Relaxed point defects in BaHgSe2 (Pnma)

Each is one defect in a periodic cell, named by the atoms that it adds and removes. Nearby atoms may have rearranged, and its site needn't be the most stable one. Unless it was free, the lattice is the bulk crystal's, which may come from another functional.

Ba in place of one Se atom (Ba17Hg16Se31, charge -2), relaxed in r2SCAN:
64
Lattice="7.3725 -8.9386 0 7.3725 8.9386 0 0 0 15.6152" pbc="T T T"
Se 5.452 -5.469 0.054
Se 12.881 -1.206 0.102
Se 5.597 3.38 0.155
Se 5.498 -1.095 0.254
Hg 10.596 -1.102 1.266
Hg 3.23 -0.9 1.433
Hg 10.781 3.507 1.552
Ba 6.823 -7.841 1.854
Ba 7.024 -3.358 2.184
Ba 6.881 1.203 2.257
Ba 6.817 5.632 2.277
Hg 9.619 -5.783 2.766
Se 9.18 -1.085 3.351
Se 9.037 3.497 3.352
Se 1.736 -0.84 3.472
Se 4.984 3.48 3.95
Se 5.419 -5.678 4.032
Se 5.487 -1.219 4.24
Se 12.928 -1.01 4.45
Ba 3.27 -3.345 5.419
Ba 10.604 1.206 5.357
Ba 7.57 -7.366 5.597
Hg 7.445 -3.896 5.608
Ba 10.764 -3.247 5.612
Hg 7.269 2.134 5.664
Ba 3.96 1.093 5.792
Hg 7.292 -0.87 6.003
Hg 6.76 7.344 6.695
Se 1.861 -1.016 7.415
Se 9.469 -5.735 7.568
Se 9.307 -0.954 7.57
Se 9.319 3.411 7.558
Se 5.491 -3.348 8.004
Se 12.981 1.022 8.071
Se 5.567 5.511 8.152
Se 5.665 1.042 8.367
Hg 8.085 1.274 9.14
Hg 7.955 5.177 9.142
Hg 7.932 -7.581 9.182
Hg 7.636 -3.339 9.283
Ba 4.064 -1.133 10.146
Ba 11.515 3.362 10.065
Ba 11.528 -1.104 10.182
Ba 4.129 3.296 10.175
Se 9.296 -3.327 11.138
Se 1.934 1.141 11.287
Se 9.403 1.153 11.313
Se 9.308 5.541 11.256
Se 5.667 -3.322 12.141
Se 13.1 1.174 12.149
Se 5.603 1.108 12.206
Se 5.566 5.579 12.158
Ba 7.8 7.81 13.241
Ba 7.871 -5.532 13.307
Ba 7.798 -1.075 13.274
Ba 7.761 3.373 13.317
Hg 11.367 1.213 13.936
Hg 4.018 -3.238 14.027
Hg 11.581 -3.684 14.317
Hg 4.257 1.426 14.356
Se 9.224 -3.279 15.325
Se 1.848 1.112 15.283
Se 9.29 1.12 15.354
Se 9.248 5.717 15.367

Ba in place of one Se atom (Ba17Hg16Se31, charge +3, atomic moments summing to 0.5 μB), relaxed in r2SCAN:
64
Lattice="7.3725 -8.9386 0 7.3725 8.9386 0 0 0 15.6152" pbc="T T T"
Se 12.783 -1.426 0.075
Se 5.401 -5.48 0.166
Se 5.453 -1.005 0.195
Se 5.44 3.341 0.283
Hg 10.33 -5.238 1.225
Hg 10.664 -1.181 1.439
Hg 10.52 3.428 1.386
Hg 3.364 -0.929 1.579
Ba 13.858 0.908 1.78
Ba 6.911 -3.233 2.024
Ba 6.939 1.14 2.308
Ba 6.916 5.53 2.317
Se 9.18 -1.21 3.446
Se 1.757 -0.785 3.489
Se 9.096 3.363 3.484
Ba 9.013 -6.465 4.062
Se 5.9 -5.614 4.177
Se 5.59 -1.274 4.331
Se 12.918 -1.057 4.33
Se 5.085 3.214 4.304
Ba 3.331 -3.468 5.372
Ba 10.736 1.195 5.379
Ba 10.89 -3.148 5.722
Ba 3.877 0.667 6.132
Hg 7.284 -1.196 6.152
Hg 7.205 7.835 6.188
Hg 6.585 3.301 6.462
Hg 6.719 -5.496 6.701
Se 9.318 -5.728 7.135
Se 9.061 3.345 7.418
Se 1.871 -1.384 7.615
Se 9.326 -0.948 7.561
Se 5.526 -3.379 7.996
Se 12.916 1.189 7.994
Se 5.644 5.556 8.074
Se 5.812 1.153 8.371
Hg 8.28 1.278 9.134
Hg 7.885 5.5 9.29
Hg 7.589 -7.836 9.434
Hg 7.551 -3.28 9.462
Ba 4.082 3.376 10.081
Ba 4.087 -1.11 10.234
Ba 11.506 -1.086 10.155
Ba 11.427 3.354 10.17
Se 9.287 -3.301 11.193
Se 1.921 1.136 11.21
Se 9.329 5.56 11.338
Se 9.378 1.144 11.41
Se 5.635 5.574 12.077
Se 5.629 -3.321 12.176
Se 13.066 1.123 12.192
Se 5.51 1.19 12.194
Ba 7.711 -1.009 13.248
Ba 7.77 -5.554 13.28
Ba 7.816 7.814 13.306
Ba 7.729 3.375 13.366
Hg 11.423 -3.419 14
Hg 11.32 1.159 13.959
Hg 3.994 -3.295 14.076
Hg 4.072 1.301 14.255
Se 9.187 -3.24 15.238
Se 9.285 1.122 15.432
Se 9.241 5.659 15.45
Se 1.793 1.265 15.49

Ba in place of one Se atom (Ba17Hg16Se31, charge -1, atomic moments summing to 0.6 μB), loosely relaxed in r2SCAN:
64
Lattice="7.3725 -8.9386 0 7.3725 8.9386 0 0 0 15.6152" pbc="T T T"
Se 5.45 -5.473 0.051
Se 12.888 -1.215 0.097
Se 5.497 -1.097 0.239
Se 5.499 3.382 0.252
Hg 10.594 -1.117 1.246
Hg 3.231 -0.873 1.412
Hg 10.78 3.463 1.55
Ba 6.818 -7.856 1.835
Ba 7.028 -3.344 2.171
Ba 6.944 1.175 2.217
Ba 6.894 5.651 2.264
Hg 9.773 -5.767 2.617
Se 9.202 -1.095 3.35
Se 9.051 3.461 3.365
Se 1.759 -0.813 3.473
Se 5.465 -5.677 4.015
Se 5.254 3.405 4.127
Se 5.526 -1.152 4.224
Se 12.928 -1.039 4.433
Ba 3.291 -3.344 5.394
Ba 10.625 1.207 5.352
Ba 7.541 -7.381 5.626
Hg 7.433 -3.878 5.619
Ba 10.747 -3.27 5.589
Ba 3.864 1.044 5.76
Hg 7.193 2.465 5.892
Hg 7.311 -0.839 5.989
Hg 6.773 7.298 6.661
Se 1.848 -1.043 7.414
Se 9.458 -5.733 7.547
Se 9.309 -0.934 7.549
Se 9.233 3.414 7.503
Se 5.471 -3.333 7.987
Se 12.955 1.015 8.063
Se 5.55 5.489 8.127
Se 5.666 1.092 8.286
Hg 7.896 -7.596 9.188
Hg 7.868 5.199 9.224
Hg 7.62 -3.354 9.267
Hg 7.982 1.106 9.289
Ba 11.513 3.353 10.043
Ba 4.055 -1.13 10.124
Ba 11.536 -1.114 10.181
Ba 4.103 3.31 10.171
Se 9.279 -3.318 11.121
Se 9.32 5.515 11.25
Se 1.931 1.139 11.269
Se 9.424 1.147 11.335
Se 5.648 -3.323 12.125
Se 13.097 1.174 12.136
Se 5.608 1.125 12.194
Se 5.568 5.569 12.164
Ba 7.809 7.813 13.238
Ba 7.859 -5.527 13.29
Ba 7.79 -1.085 13.275
Ba 7.736 3.379 13.369
Hg 11.392 1.216 13.949
Hg 4.022 -3.253 14.033
Hg 11.572 -3.684 14.313
Hg 4.252 1.439 14.337
Se 9.217 -3.278 15.324
Se 1.85 1.126 15.289
Se 9.3 1.116 15.35
Se 9.253 5.714 15.378

Hg in place of one Se atom (Ba16Hg17Se31, charge +2), loosely relaxed in r2SCAN:
64
Lattice="7.3725 -8.9386 0 7.3725 8.9386 0 0 0 15.6152" pbc="T T T"
Se 5.439 -5.587 0.213
Se 12.875 -1.17 0.203
Se 5.502 -1.063 0.203
Se 5.245 3.351 0.37
Hg 10.067 -5.587 1.32
Hg 3.37 -1.151 1.541
Hg 10.743 -1.082 1.541
Hg 10.663 3.352 1.553
Ba 6.927 -7.871 2.141
Ba 6.927 -3.302 2.142
Ba 6.916 1.112 2.301
Ba 6.915 5.592 2.3
Se 9.175 -1.202 3.473
Se 1.802 -1.032 3.473
Se 9.018 3.352 3.45
Hg 9.22 -5.586 3.943
Se 5.534 -5.587 4.127
Se 5.248 3.351 4.294
Se 5.559 -1.266 4.359
Se 12.932 -0.97 4.359
Ba 3.26 -3.446 5.405
Ba 10.634 1.212 5.406
Ba 10.957 -3.069 5.741
Ba 3.585 0.835 5.742
Hg 7.237 -1.202 6.185
Hg 7.237 7.906 6.185
Hg 6.705 3.353 6.413
Hg 6.458 -5.586 6.549
Se 9.094 -5.587 6.631
Se 9.07 3.353 7.524
Se 1.885 -1.272 7.628
Se 9.256 -0.963 7.628
Se 5.515 -3.41 8.032
Se 12.889 1.175 8.033
Se 5.622 1.138 8.152
Se 5.621 5.565 8.151
Hg 7.918 1.174 9.273
Hg 7.921 5.531 9.27
Hg 7.561 -7.816 9.464
Hg 7.561 -3.36 9.461
Ba 4.103 -1.125 10.186
Ba 11.476 -1.111 10.186
Ba 4.216 3.352 10.167
Ba 11.377 3.352 10.179
Se 9.316 -3.393 11.183
Se 1.944 1.156 11.184
Se 9.327 1.114 11.358
Se 9.325 5.589 11.359
Se 5.653 -3.364 12.186
Se 5.604 1.108 12.175
Se 13.026 1.129 12.186
Se 5.604 5.595 12.177
Ba 7.79 -5.587 13.314
Ba 7.791 -1.111 13.315
Ba 7.791 7.814 13.316
Ba 7.724 3.35 13.392
Hg 3.981 -3.394 14.046
Hg 11.356 1.159 14.048
Hg 11.57 -3.452 14.264
Hg 4.202 1.216 14.266
Se 9.239 -3.389 15.389
Se 9.24 1.07 15.418
Se 1.868 1.153 15.388
Se 9.241 5.63 15.42

Hg in place of one Se atom (Ba16Hg17Se31, charge +4), loosely relaxed in r2SCAN:
64
Lattice="7.3725 -8.9386 0 7.3725 8.9386 0 0 0 15.6152" pbc="T T T"
Se 5.685 -5.586 0.223
Se 12.937 -1.38 0.243
Se 5.565 -0.852 0.245
Hg 5.146 3.353 0.33
Hg 10.575 3.352 0.966
Hg 9.453 -5.586 1.286
Hg 10.891 -1.236 1.668
Hg 3.519 -0.998 1.669
Ba 6.785 -7.932 2.271
Ba 6.785 -3.24 2.271
Ba 7.18 1.019 2.419
Ba 7.18 5.686 2.418
Se 9.195 -1.206 3.473
Se 1.822 -1.027 3.473
Se 10.102 3.351 3.603
Se 8.715 -5.585 3.746
Se 5.154 -5.587 4.129
Se 5.553 3.352 4.063
Se 12.847 -1.191 4.389
Se 5.474 -1.044 4.391
Ba 10.663 -3.439 5.488
Ba 3.291 1.207 5.489
Ba 3.315 -3.153 5.746
Ba 10.688 0.919 5.747
Hg 7.087 -1.095 6.28
Hg 6.874 3.353 6.268
Hg 7.088 7.799 6.278
Hg 6.363 -5.587 6.697
Se 8.948 -5.587 7.477
Se 9.138 3.353 7.486
Se 9.197 -1.275 7.628
Se 1.824 -0.96 7.628
Se 5.582 1.18 7.956
Se 5.584 5.523 7.954
Se 5.601 -3.36 8.088
Se 12.973 1.125 8.088
Hg 7.969 -7.744 9.184
Hg 7.973 -3.432 9.181
Hg 7.72 1.216 9.298
Hg 7.724 5.487 9.296
Ba 11.498 -1.186 10.087
Ba 4.125 -1.051 10.087
Ba 4.043 3.353 10.054
Ba 11.435 3.352 10.089
Se 9.321 1.072 11.204
Se 9.321 5.632 11.206
Se 9.324 -3.351 11.326
Se 1.953 1.117 11.325
Se 5.605 -3.279 12.129
Se 12.977 1.044 12.128
Se 5.685 1.193 12.176
Se 5.686 5.509 12.177
Ba 7.699 -5.587 13.209
Ba 7.955 3.351 13.163
Ba 7.759 -1.098 13.275
Ba 7.759 7.802 13.275
Hg 11.305 -3.353 13.903
Hg 3.933 1.117 13.906
Hg 3.992 -3.28 14
Hg 11.366 1.044 14
Se 9.265 -3.394 15.379
Se 1.893 1.161 15.38
Se 9.273 1.171 15.417
Se 9.272 5.532 15.418

Hg in place of one Se atom (Ba16Hg17Se31, charge -2), relaxed in r2SCAN:
64
Lattice="7.3725 -8.9386 0 7.3725 8.9386 0 0 0 15.6152" pbc="T T T"
Se 5.555 -5.587 0.201
Se 12.928 -1.183 0.174
Se 5.566 -1.094 0.196
Se 5.544 3.348 0.19
Hg 10.641 -1.178 1.319
Hg 3.354 -1.138 1.432
Hg 10.729 3.463 1.455
Ba 6.971 -7.925 2.084
Ba 7.024 -3.312 2.132
Ba 6.889 1.148 2.291
Ba 6.849 5.528 2.286
Hg 9.916 -5.306 2.371
Se 1.804 -1.168 3.392
Se 9.215 -1.168 3.407
Se 9.115 3.379 3.371
Se 5.098 3.381 4.073
Se 5.53 -5.534 4.233
Se 5.504 -1.327 4.286
Se 12.843 -1.048 4.342
Hg 8.371 -6.638 4.775
Ba 10.651 1.176 5.44
Ba 3.231 -3.407 5.472
Ba 10.805 -3.326 5.634
Ba 3.765 0.926 5.701
Hg 7.287 2.039 5.67
Hg 7.302 -0.92 5.995
Hg 7.207 7.946 6.116
Hg 6.344 -5.392 6.74
Se 9.036 -5.444 7.559
Se 1.877 -1.107 7.567
Se 9.27 -1.069 7.582
Se 9.293 3.409 7.594
Se 12.939 1.202 8.035
Se 5.528 -3.235 8.109
Se 5.508 5.72 8.113
Se 5.538 1.123 8.3
Hg 7.834 5.412 9.099
Hg 7.91 -3.256 9.157
Hg 7.918 1.405 9.167
Hg 7.797 -7.725 9.265
Ba 11.449 3.409 10.116
Ba 4.091 3.453 10.099
Ba 4.096 -1.067 10.218
Ba 11.499 -1.081 10.179
Se 1.944 1.177 11.247
Se 9.272 5.613 11.207
Se 9.287 -3.256 11.286
Se 9.336 1.18 11.268
Se 5.686 -3.331 12.152
Se 5.548 1.187 12.184
Se 13.068 1.176 12.159
Se 5.598 5.608 12.166
Ba 7.767 -1.008 13.253
Ba 7.731 3.381 13.303
Ba 7.793 7.823 13.263
Ba 7.866 -5.54 13.354
Hg 3.984 -3.313 13.956
Hg 11.394 1.149 14
Hg 11.611 -3.644 14.316
Hg 4.183 1.4 14.324
Se 9.234 -3.181 15.244
Se 1.851 1.061 15.336
Se 9.264 5.607 15.335
Se 9.293 1.141 15.377

Hg in place of one Se atom (Ba16Hg17Se31, charge -4), relaxed in r2SCAN:
64
Lattice="7.3725 -8.9386 0 7.3725 8.9386 0 0 0 15.6152" pbc="T T T"
Se 6.071 3.035 0.231
Se 5.463 -5.59 0.307
Se 5.428 -1.187 0.343
Se 12.915 -1.108 0.313
Hg 10.54 -1.671 1.218
Hg 10.382 3.377 1.234
Hg 3.821 4.397 1.274
Hg 3.204 -0.902 1.519
Ba 6.837 -7.896 2.299
Ba 6.892 -3.352 2.282
Ba 6.96 5.476 2.323
Ba 7.014 0.992 2.444
Hg 9.516 -5.813 3.21
Se 9.244 -1.306 3.483
Se 1.711 -1.074 3.549
Se 9.172 3.347 3.497
Se 5.141 3.242 4.199
Se 5.483 -5.622 4.374
Se 5.391 -1.307 4.39
Se 12.829 -1.105 4.423
Ba 3.21 -3.438 5.583
Ba 10.616 1.098 5.57
Ba 10.844 -3.354 5.65
Ba 3.429 0.97 5.708
Hg 7.276 1.97 5.762
Hg 7.362 -0.917 5.935
Hg 7.047 -5.544 6.334
Hg 7.026 7.802 6.378
Se 9.268 -5.609 7.518
Se 1.852 -1.18 7.633
Se 9.257 -1.191 7.625
Se 9.234 3.366 7.654
Se 5.475 -3.368 8.058
Se 12.944 1.161 8.059
Se 5.556 5.705 8.114
Se 5.414 1.207 8.259
Hg 7.759 1.31 9.226
Hg 7.84 5.389 9.212
Hg 7.622 -3.138 9.323
Hg 7.616 -7.794 9.501
Ba 11.453 3.401 10.128
Ba 4.083 -1.066 10.18
Ba 11.521 -1.072 10.194
Ba 4.087 3.505 10.212
Se 9.224 -3.205 11.228
Se 9.3 1.178 11.227
Se 1.936 1.192 11.297
Se 9.333 5.637 11.255
Se 5.635 5.778 12.149
Se 5.617 -3.319 12.177
Se 5.441 1.211 12.208
Se 13.036 1.186 12.207
Ba 7.619 -0.904 13.218
Ba 7.74 3.45 13.182
Ba 7.763 7.85 13.368
Ba 7.793 -5.478 13.472
Hg 11.033 -4.345 13.673
Hg 11.51 0.968 14.209
Hg 4.242 -3.23 14.311
Hg 3.968 1.852 14.284
Se 8.71 -2.936 15.287
Se 9.241 1.26 15.303
Se 9.247 5.602 15.359
Se 1.766 1.107 15.521

Hg in place of one Se atom (Ba16Hg17Se31, charge +1, atomic moments summing to 0.6 μB), relaxed in r2SCAN:
64
Lattice="7.3725 -8.9386 0 7.3725 8.9386 0 0 0 15.6152" pbc="T T T"
Se 5.484 -5.587 0.228
Se 12.871 -1.191 0.197
Se 5.498 -1.043 0.198
Se 5.362 3.352 0.286
Hg 2.768 3.352 1.359
Hg 3.333 -1.104 1.501
Hg 10.706 -1.131 1.501
Hg 10.686 3.352 1.533
Ba 6.896 -7.923 2.127
Ba 6.897 -3.25 2.127
Ba 6.922 1.133 2.294
Ba 6.922 5.57 2.295
Se 9.153 -1.203 3.462
Se 1.78 -1.032 3.461
Se 9.09 3.352 3.47
Hg 8.888 -5.587 4.024
Se 5.603 -5.587 4.231
Se 5.279 3.351 4.285
Se 5.489 -1.165 4.359
Se 12.861 -1.07 4.359
Ba 3.295 -3.396 5.456
Ba 10.669 1.161 5.456
Ba 10.807 -3.217 5.721
Ba 3.435 0.982 5.72
Hg 7.165 -1.145 6.191
Hg 7.164 7.849 6.19
Hg 6.799 3.354 6.338
Hg 6.778 -5.586 6.541
Se 9.209 -5.586 7.488
Se 9.101 3.352 7.511
Se 1.854 -1.237 7.604
Se 9.226 -0.999 7.606
Se 5.555 -3.393 8.025
Se 12.928 1.156 8.024
Se 5.604 1.139 8.095
Se 5.606 5.565 8.096
Hg 7.844 1.161 9.293
Hg 7.85 5.543 9.288
Hg 7.679 -7.816 9.381
Hg 7.682 -3.36 9.379
Ba 4.127 -1.115 10.143
Ba 11.5 -1.118 10.143
Ba 4.098 3.353 10.104
Ba 11.433 3.352 10.123
Se 9.315 -3.334 11.245
Se 1.941 1.099 11.244
Se 9.341 1.126 11.304
Se 9.34 5.579 11.306
Se 5.647 -3.362 12.179
Se 5.604 1.136 12.155
Se 13.02 1.128 12.178
Se 5.604 5.568 12.156
Ba 7.806 -5.587 13.309
Ba 7.784 -1.086 13.286
Ba 7.783 7.789 13.287
Ba 7.735 3.352 13.368
Hg 3.986 -3.378 14.033
Hg 11.361 1.142 14.036
Hg 11.545 -3.495 14.233
Hg 4.176 1.259 14.236
Se 9.217 -3.314 15.34
Se 1.846 1.078 15.341
Se 9.256 1.092 15.415
Se 9.256 5.609 15.416

Hg in place of one Se atom (Ba16Hg17Se31, charge +3, atomic moments summing to 0.7 μB), relaxed in r2SCAN:
64
Lattice="7.3725 -8.9386 0 7.3725 8.9386 0 0 0 15.6152" pbc="T T T"
Se 5.526 -5.587 0.245
Se 12.933 -1.316 0.247
Se 5.56 -0.916 0.247
Hg 5.175 3.353 0.266
Hg 9.625 -5.587 1.242
Hg 10.564 3.353 1.321
Hg 10.898 -1.211 1.68
Hg 3.525 -1.023 1.68
Ba 6.84 -7.884 2.295
Ba 6.84 -3.288 2.293
Ba 7.192 1.035 2.414
Ba 7.193 5.671 2.414
Se 9.195 -1.212 3.474
Se 1.822 -1.02 3.474
Se 9.367 3.352 3.581
Se 8.915 -5.586 3.672
Se 5.466 3.352 4.1
Se 5.332 -5.586 4.257
Se 12.855 -1.153 4.377
Se 5.483 -1.081 4.377
Ba 10.683 -3.388 5.516
Ba 3.311 1.153 5.517
Ba 3.317 -3.259 5.648
Ba 10.69 1.026 5.649
Hg 6.894 3.353 6.219
Hg 7.069 -1.111 6.305
Hg 7.069 7.816 6.306
Hg 6.596 -5.585 6.52
Se 9.038 -5.587 7.514
Se 9.106 3.353 7.509
Se 9.222 -1.21 7.61
Se 1.849 -1.025 7.611
Se 5.571 1.16 7.968
Se 5.572 5.543 7.966
Se 5.607 -3.359 8.061
Se 12.979 1.123 8.06
Hg 7.937 -7.785 9.193
Hg 7.942 -3.392 9.188
Hg 7.71 1.205 9.303
Hg 7.714 5.497 9.299
Ba 11.505 -1.158 10.074
Ba 4.132 -1.077 10.076
Ba 4.069 3.352 10.056
Ba 11.48 3.352 10.069
Se 9.329 1.089 11.195
Se 9.329 5.615 11.196
Se 9.328 -3.362 11.312
Se 1.956 1.127 11.312
Se 5.593 -3.298 12.147
Se 12.965 1.063 12.147
Se 5.689 1.201 12.168
Se 5.689 5.503 12.167
Ba 7.66 -5.587 13.226
Ba 7.979 3.352 13.193
Ba 7.754 -1.088 13.275
Ba 7.753 7.792 13.275
Hg 11.288 -3.305 13.871
Hg 3.918 1.068 13.875
Hg 4.011 -3.331 14.061
Hg 11.386 1.095 14.065
Se 9.252 -3.395 15.339
Se 1.879 1.159 15.34
Se 9.242 1.148 15.396
Se 9.241 5.555 15.395

Hg in place of one Se atom (Ba16Hg17Se31, charge -3, atomic moments summing to 0.6 μB), relaxed in r2SCAN:
64
Lattice="7.3725 -8.9386 0 7.3725 8.9386 0 0 0 15.6152" pbc="T T T"
Se 12.915 -1.12 0.232
Se 5.475 -5.582 0.263
Se 5.501 -1.18 0.296
Se 5.884 3.241 0.266
Hg 10.44 3.382 1.265
Hg 3.241 -0.861 1.44
Hg 10.718 -1.406 1.484
Hg 11.134 -4.324 1.65
Ba 6.945 -3.36 2.222
Ba 6.811 -7.901 2.256
Ba 6.922 1.074 2.41
Ba 7.002 5.531 2.361
Hg 9.454 -5.945 3.296
Se 9.152 -1.187 3.454
Se 1.753 -1.037 3.488
Se 9.153 3.342 3.473
Se 5.485 -5.611 4.319
Se 5.166 3.217 4.257
Se 5.421 -1.325 4.353
Se 12.828 -1.111 4.403
Ba 3.229 -3.443 5.547
Ba 10.603 1.105 5.546
Ba 10.823 -3.367 5.589
Ba 3.455 0.922 5.733
Hg 7.279 1.925 5.77
Hg 7.264 -0.952 6.039
Hg 7.032 -5.553 6.293
Hg 6.965 7.78 6.421
Se 9.255 -5.63 7.476
Se 1.832 -1.221 7.625
Se 9.258 -1.214 7.607
Se 9.235 3.348 7.657
Se 12.934 1.141 8.042
Se 5.479 -3.396 8.054
Se 5.532 5.696 8.115
Se 5.438 1.108 8.267
Hg 7.886 5.312 9.11
Hg 7.66 -3.21 9.281
Hg 7.772 1.284 9.255
Hg 7.642 -7.805 9.439
Ba 11.435 3.382 10.13
Ba 4.055 -1.113 10.198
Ba 11.5 -1.091 10.163
Ba 4.099 3.443 10.157
Se 9.245 -3.274 11.207
Se 9.305 1.142 11.256
Se 1.928 1.173 11.275
Se 9.255 5.604 11.269
Se 5.619 -3.333 12.161
Se 13.019 1.129 12.199
Se 5.446 1.223 12.229
Se 5.583 5.665 12.193
Ba 7.636 -0.956 13.229
Ba 7.757 3.401 13.262
Ba 7.794 7.833 13.35
Ba 7.77 -5.536 13.395
Hg 11.074 -3.983 13.855
Hg 11.451 0.988 14.16
Hg 4.2 -3.235 14.253
Hg 3.968 2.036 14.253
Se 8.948 -3.055 15.213
Se 9.231 1.212 15.359
Se 9.257 5.61 15.373
Se 1.785 1.128 15.476

Hg in place of one Se atom (Ba16Hg17Se31, charge -5, atomic moments summing to 0.6 μB), relaxed in r2SCAN:
64
Lattice="7.3725 -8.9386 0 7.3725 8.9386 0 0 0 15.6152" pbc="T T T"
Se 13.106 -1.017 0.237
Se 6.094 3.062 0.237
Se 5.445 -5.56 0.325
Se 5.424 -1.175 0.331
Hg 10.323 3.348 1.203
Hg 10.738 -1.966 1.306
Hg 3.661 4.123 1.259
Hg 3.191 -0.9 1.515
Ba 6.835 -7.849 2.302
Ba 6.885 -3.322 2.287
Ba 6.852 5.523 2.277
Ba 7.002 1.001 2.45
Hg 9.451 -5.801 3.373
Se 9.224 -1.3 3.535
Se 1.652 -1.062 3.521
Se 9.115 3.382 3.483
Se 5.101 3.306 4.227
Se 5.303 -1.288 4.343
Se 5.433 -5.602 4.386
Se 12.79 -1.082 4.435
Ba 3.184 -3.411 5.56
Ba 10.564 1.122 5.568
Ba 10.786 -3.304 5.714
Hg 7.457 -0.828 5.737
Ba 3.436 0.965 5.732
Hg 7.192 2.015 5.795
Hg 7.064 -5.528 6.293
Hg 7.005 7.828 6.379
Se 9.247 -5.604 7.555
Se 1.835 -1.174 7.64
Se 9.228 -1.121 7.703
Se 9.227 3.367 7.653
Se 5.472 -3.364 8.049
Se 12.943 1.158 8.059
Se 5.557 5.708 8.118
Se 5.423 1.233 8.283
Hg 7.811 1.229 9.203
Hg 7.845 5.364 9.207
Hg 7.663 -3.091 9.259
Hg 7.626 -7.777 9.493
Ba 11.483 3.394 10.127
Ba 4.111 -1.071 10.165
Ba 11.541 -1.064 10.212
Ba 4.112 3.517 10.24
Se 9.229 -3.209 11.211
Se 9.326 1.179 11.243
Se 9.367 5.626 11.231
Se 1.964 1.197 11.277
Se 5.62 -3.313 12.165
Se 5.476 1.211 12.2
Se 13.029 1.183 12.221
Se 5.653 5.769 12.152
Ba 7.648 -0.921 13.214
Ba 7.783 3.449 13.192
Ba 7.82 7.853 13.328
Ba 7.789 -5.482 13.458
Hg 11.009 -4.335 13.688
Hg 4.272 -3.251 14.327
Hg 11.592 0.861 14.319
Hg 3.994 1.852 14.269
Se 8.657 -2.966 15.262
Se 9.256 1.23 15.304
Se 9.258 5.593 15.349
Se 1.786 1.087 15.484
